Relaxed point defects in V4SiGe3Zr4 (Pmmn)

Each is one defect in a periodic cell, named by the atoms that it adds and removes. Nearby atoms may have rearranged, and its site needn't be the most stable one. Unless it was free, the lattice is the bulk crystal's, which may come from another functional.

One Zr vacancy (Ge24Si8V32Zr31), relaxed in r2SCAN:
95
Lattice="-10.4985 0 -7.3152 0 10.499 7.3152 20.997 20.998 14.6304" pbc="T T T"
Zr -3.939 2.625 -2.668
Zr -6.567 5.271 -2.62
Ge -3.936 5.244 -1.814
Si -6.569 7.867 -1.811
V 0.017 1.326 0.016
V -2.626 3.938 0.023
V 0.01 3.923 0.007
V -5.258 6.574 -0.021
V -2.605 6.56 -0.004
V -7.865 9.172 -0.022
V -5.265 9.17 -0.017
V -2.615 9.174 -0.013
Si 1.312 2.684 1.809
Ge -1.213 5.252 1.842
Ge 1.312 7.794 1.84
Ge -3.937 7.872 1.813
Ge -6.563 10.491 1.809
Ge -1.31 10.495 1.809
Zr -3.936 10.517 2.625
Zr 1.312 10.489 2.618
Zr -6.554 13.118 2.616
Zr -1.314 13.123 2.621
Zr -1.317 7.879 2.666
Zr 6.563 13.124 4.647
Zr 1.312 7.869 4.7
Zr 6.558 7.874 4.693
Zr -1.313 10.478 4.688
Zr 3.937 10.478 4.688
Zr 1.312 13.12 4.652
Zr -1.313 15.767 4.693
Zr 3.938 15.766 4.693
Ge 1.312 10.503 5.499
Ge 6.562 10.504 5.503
Ge -1.315 13.121 5.496
Ge 3.94 13.121 5.496
Ge 1.312 15.742 5.503
Ge 6.561 15.743 5.501
Si -1.315 18.375 5.512
Si 3.939 18.375 5.512
V 2.607 11.825 7.331
V 5.263 11.825 7.329
V 7.869 11.829 7.327
V 2.615 14.422 7.323
V 5.251 14.437 7.338
V 7.86 14.425 7.322
V 10.504 14.418 7.343
V -0.007 17.071 7.295
V 2.632 17.071 7.295
V 5.23 17.059 7.311
V 7.882 17.073 7.294
V 10.483 17.077 7.314
V 0.002 19.667 7.309
V 2.623 19.667 7.309
V 5.24 19.674 7.302
V 7.889 19.669 7.298
Si 6.563 13.126 9.114
Si 11.811 13.114 9.12
Ge 9.175 15.754 9.132
Ge 6.562 18.371 9.128
Ge 11.811 18.38 9.136
Ge 3.934 20.994 9.124
Ge 9.188 20.99 9.124
Ge 3.837 15.751 9.158
Zr 6.528 15.731 9.932
Zr 11.811 15.728 9.944
Zr 6.561 21.016 9.941
Zr 11.811 21.041 9.933
Zr 3.939 23.622 9.937
Zr 9.178 23.616 9.931
Zr 3.941 18.378 9.982
Zr 9.185 18.374 9.983
Zr 11.811 18.373 12.013
Zr 17.063 18.373 12.008
Zr 9.186 20.982 12.002
Zr 14.435 20.982 12.002
Zr 11.811 23.631 11.97
Zr 9.191 26.269 12.011
Ge 11.811 21.003 12.813
Ge 17.06 21.003 12.818
Ge 9.193 23.631 12.805
Ge 14.429 23.631 12.805
Ge 11.811 26.24 12.842
Si 9.194 28.865 12.819
V 10.512 22.321 14.635
V 13.11 22.321 14.635
V 15.753 22.328 14.642
V 18.359 22.324 14.645
V 15.762 24.924 14.637
V 13.139 27.576 14.629
V 10.49 30.17 14.609
V 13.118 24.917 14.658
Si 17.059 23.625 16.429
Ge 14.447 26.253 16.447
Zr 17.093 26.23 17.248
Zr 14.437 28.873 17.298

One V vacancy (Ge24Si8V31Zr32, net moment 2.5 μB), relaxed in r2SCAN:
95
Lattice="-10.4985 0 -7.3152 0 10.499 7.3152 20.997 20.998 14.6304" pbc="T T T"
Zr -3.937 2.627 -2.671
Zr -6.559 5.271 -2.632
Ge -3.932 5.242 -1.811
Si -6.563 7.88 -1.8
V -0.006 1.309 0.022
V -2.604 3.924 0.014
V -5.263 6.57 -0.014
V -2.631 6.579 -0.011
V -7.863 9.206 -0.015
V -5.255 9.156 -0.011
V -2.614 9.174 -0.009
V -0.014 9.191 -0.01
Si 1.3 2.615 1.8
Ge -1.309 5.253 1.806
Ge -3.938 7.873 1.823
Ge 1.313 7.873 1.813
Ge -6.563 10.498 1.805
Ge -1.311 10.495 1.82
Zr 1.316 5.23 2.617
Zr -3.938 10.518 2.626
Zr 1.314 10.517 2.633
Zr -6.564 13.127 2.613
Zr -1.313 13.126 2.628
Zr -1.311 7.873 2.667
Zr 6.554 13.118 4.645
Zr 1.315 7.876 4.69
Zr 6.562 7.874 4.691
Zr -1.313 10.48 4.689
Zr 3.942 10.489 4.687
Zr 1.314 13.127 4.657
Zr -1.303 15.772 4.687
Zr 3.936 15.766 4.695
Ge 1.311 10.508 5.51
Ge 6.567 10.498 5.506
Ge -1.31 13.123 5.506
Ge 3.935 13.128 5.52
Ge 1.317 15.741 5.526
Ge 6.56 15.745 5.507
Si -1.318 18.379 5.516
Si 3.938 18.374 5.517
V 5.277 11.812 7.325
V 7.882 11.819 7.333
V 10.513 11.828 7.329
V 2.609 11.876 7.331
V 0.059 14.42 7.333
V 5.224 14.424 7.33
V 7.832 14.423 7.329
V 10.494 14.422 7.329
V 2.639 17.041 7.298
V -0.024 17.09 7.297
V 5.256 17.093 7.304
V 7.902 17.077 7.298
V 2.635 19.642 7.301
V 5.243 19.693 7.298
V 7.882 19.671 7.295
Si 6.56 13.124 9.113
Si 11.813 13.127 9.115
Ge 3.935 15.753 9.105
Ge 9.182 15.75 9.127
Ge 6.569 18.38 9.129
Ge 11.814 18.376 9.128
Ge 3.933 20.99 9.127
Ge 9.177 20.985 9.126
Zr 6.555 15.738 9.945
Zr 11.809 15.733 9.946
Zr 6.559 21.017 9.944
Zr 11.803 21.018 9.945
Zr 3.938 23.622 9.941
Zr 9.186 23.615 9.941
Zr 3.944 18.367 9.986
Zr 9.187 18.372 9.984
Zr 11.804 18.366 12.004
Zr 17.06 18.373 12.007
Zr 9.186 20.979 12.002
Zr 14.432 20.98 11.998
Zr 11.807 23.619 11.964
Zr 9.186 26.262 11.999
Ge 11.813 20.998 12.819
Ge 17.057 21.005 12.81
Ge 9.181 23.625 12.815
Ge 14.432 23.627 12.815
Ge 11.814 26.24 12.82
Si 9.188 28.869 12.822
V 13.111 22.309 14.644
V 15.751 22.328 14.644
V 18.341 22.317 14.642
V 13.112 24.922 14.645
V 15.772 24.923 14.643
V 10.493 27.567 14.616
V 13.136 27.587 14.615
V 10.482 30.152 14.613
Si 17.062 23.625 16.43
Ge 14.433 26.251 16.44
Zr 17.061 26.228 17.26
Zr 14.434 28.875 17.3

One Ge vacancy (Ge23Si8V32Zr32), relaxed in r2SCAN:
95
Lattice="-10.4985 0 -7.3152 0 10.499 7.3152 20.997 20.998 14.6304" pbc="T T T"
Zr -3.94 2.625 -2.67
Zr -6.602 5.269 -2.61
Ge -3.959 5.244 -1.818
Si -6.566 7.871 -1.806
V 0.013 1.316 0.011
V -2.646 3.927 0.01
V 0.008 3.921 0.014
V -5.277 6.577 -0.009
V -2.625 6.572 -0.018
V -7.86 9.156 -0.009
V -5.253 9.179 -0.011
V -2.608 9.168 -0.015
Si 1.312 2.621 1.796
Ge -1.317 5.254 1.807
Ge -3.934 7.873 1.817
Ge 1.312 7.878 1.811
Ge -6.563 10.496 1.813
Ge -1.312 10.49 1.813
Zr 1.312 5.229 2.597
Zr -3.936 10.518 2.629
Zr 1.312 10.514 2.629
Zr -6.571 13.132 2.633
Zr -1.316 13.119 2.626
Zr -1.303 7.864 2.679
Zr 1.312 13.118 4.647
Zr 6.565 13.123 4.645
Zr 1.312 7.835 4.71
Zr 6.559 7.874 4.69
Zr -1.312 10.478 4.686
Zr 3.937 10.478 4.686
Zr -1.318 15.766 4.689
Zr 3.943 15.766 4.689
Ge 1.312 10.483 5.499
Ge 6.562 10.504 5.504
Ge -1.313 13.123 5.499
Ge 3.938 13.123 5.499
Ge 1.312 15.743 5.501
Ge 6.584 15.743 5.497
Si -1.313 18.373 5.514
Si 3.938 18.373 5.514
V 2.612 11.815 7.326
V 5.254 11.829 7.328
V 7.857 11.819 7.333
V 10.508 11.839 7.335
V 2.617 14.42 7.329
V 5.27 14.426 7.325
V 7.881 14.422 7.334
V -0.013 17.076 7.302
V 2.638 17.076 7.302
V 5.249 17.071 7.297
V 7.902 17.076 7.306
V -0.007 19.681 7.297
V 2.632 19.681 7.297
V 5.233 19.667 7.3
V 7.878 19.678 7.305
V 10.485 19.656 7.307
Si 6.559 13.125 9.117
Si 11.811 13.128 9.126
Ge 3.942 15.753 9.122
Ge 9.192 15.753 9.136
Ge 6.559 18.372 9.132
Ge 11.811 18.366 9.137
Ge 3.936 20.989 9.128
Ge 9.187 20.995 9.128
Zr 6.559 15.729 9.944
Zr 11.811 15.73 9.94
Zr 6.561 21.017 9.944
Zr 11.811 21.019 9.943
Zr 3.941 23.618 9.941
Zr 9.195 23.631 9.948
Zr 3.928 18.364 9.995
Zr 9.182 18.377 9.985
Zr 11.811 18.378 12.008
Zr 17.063 18.373 12.005
Zr 9.186 20.981 12.002
Zr 14.436 20.981 12.002
Zr 11.811 23.655 11.976
Zr 9.227 26.267 12.021
Ge 11.811 21.022 12.812
Ge 17.06 21.003 12.819
Ge 9.193 23.628 12.81
Ge 14.429 23.628 12.81
Si 9.191 28.869 12.824
V 15.764 22.318 14.648
V 18.368 22.328 14.644
V 10.52 24.929 14.629
V 13.101 24.929 14.629
V 15.741 24.921 14.649
V 10.5 27.558 14.595
V 13.121 27.558 14.594
V 13.114 22.338 14.65
Si 17.063 23.624 16.432
Ge 14.429 26.252 16.451
Zr 17.063 26.228 17.259
Zr 14.44 28.876 17.301

One Si vacancy (Ge24Si7V32Zr32), relaxed in r2SCAN:
95
Lattice="-10.4985 0 -7.3152 0 10.499 7.3152 20.997 20.998 14.6304" pbc="T T T"
Zr -3.94 2.625 -2.67
Zr -6.57 5.259 -2.64
Ge -3.941 5.244 -1.812
Si -6.562 7.87 -1.801
V 0.01 1.323 0.023
V -2.625 3.925 0.011
V 0.01 3.926 0.023
V -5.265 6.569 -0.012
V -2.619 6.581 -0.017
V -7.861 9.187 -0.019
V -5.254 9.168 -0.017
V -2.609 9.179 -0.012
Ge -1.31 5.25 1.819
Ge -3.937 7.874 1.815
Ge 1.312 7.86 1.82
Ge -6.564 10.499 1.819
Ge -1.311 10.494 1.812
Zr 1.312 5.211 2.613
Zr -3.937 10.517 2.629
Zr 1.312 10.513 2.627
Zr -6.557 13.124 2.616
Zr -1.313 13.124 2.625
Zr -1.313 7.872 2.67
Zr 6.565 13.124 4.645
Zr 1.312 7.871 4.69
Zr 6.562 7.874 4.69
Zr -1.317 10.475 4.685
Zr 3.942 10.475 4.685
Zr 1.312 13.124 4.653
Zr -1.317 15.773 4.685
Zr 3.942 15.772 4.685
Ge 1.312 10.508 5.494
Ge 6.565 10.504 5.503
Ge -1.309 13.124 5.493
Ge 3.934 13.124 5.493
Ge 1.312 15.74 5.494
Ge 6.565 15.743 5.503
Si -1.312 18.377 5.514
Si 3.936 18.377 5.514
V 2.614 11.822 7.338
V 5.25 11.823 7.326
V 7.859 11.825 7.332
V 10.509 11.824 7.328
V 2.615 14.425 7.338
V 5.25 14.424 7.326
V 7.859 14.422 7.331
V 10.509 14.423 7.328
V -0.013 17.06 7.296
V 2.637 17.06 7.296
V 5.244 17.08 7.298
V 7.889 17.068 7.303
V -0.008 19.665 7.304
V 2.633 19.665 7.304
V 5.234 19.678 7.303
V 7.879 19.667 7.298
Si 6.557 13.124 9.12
Si 11.811 13.124 9.12
Ge 3.935 15.749 9.134
Ge 9.188 15.754 9.127
Ge 6.562 18.373 9.13
Ge 11.811 18.388 9.135
Ge 3.935 20.993 9.127
Ge 9.188 20.998 9.134
Zr 6.562 15.731 9.944
Zr 11.811 15.734 9.943
Zr 6.561 21.016 9.944
Zr 11.811 21.036 9.929
Zr 3.937 23.623 9.94
Zr 9.182 23.623 9.931
Zr 3.937 18.371 9.985
Zr 9.186 18.375 9.985
Zr 11.811 18.377 12.005
Zr 17.06 18.373 12.006
Zr 9.195 20.989 11.991
Zr 14.427 20.989 11.991
Zr 11.811 23.623 12
Zr 9.195 26.256 11.991
Ge 11.811 20.999 12.821
Ge 17.056 21.004 12.818
Ge 9.182 23.623 12.819
Ge 14.439 23.623 12.819
Ge 11.811 26.246 12.821
Si 9.187 28.868 12.829
V 13.113 22.323 14.643
V 15.763 22.324 14.647
V 18.371 22.322 14.641
V 13.113 24.922 14.643
V 15.763 24.921 14.647
V 10.49 27.58 14.619
V 13.131 27.581 14.619
V 10.486 30.185 14.611
Si 17.064 23.623 16.435
Ge 14.434 26.252 16.442
Zr 17.06 26.23 17.259
Zr 14.436 28.874 17.3
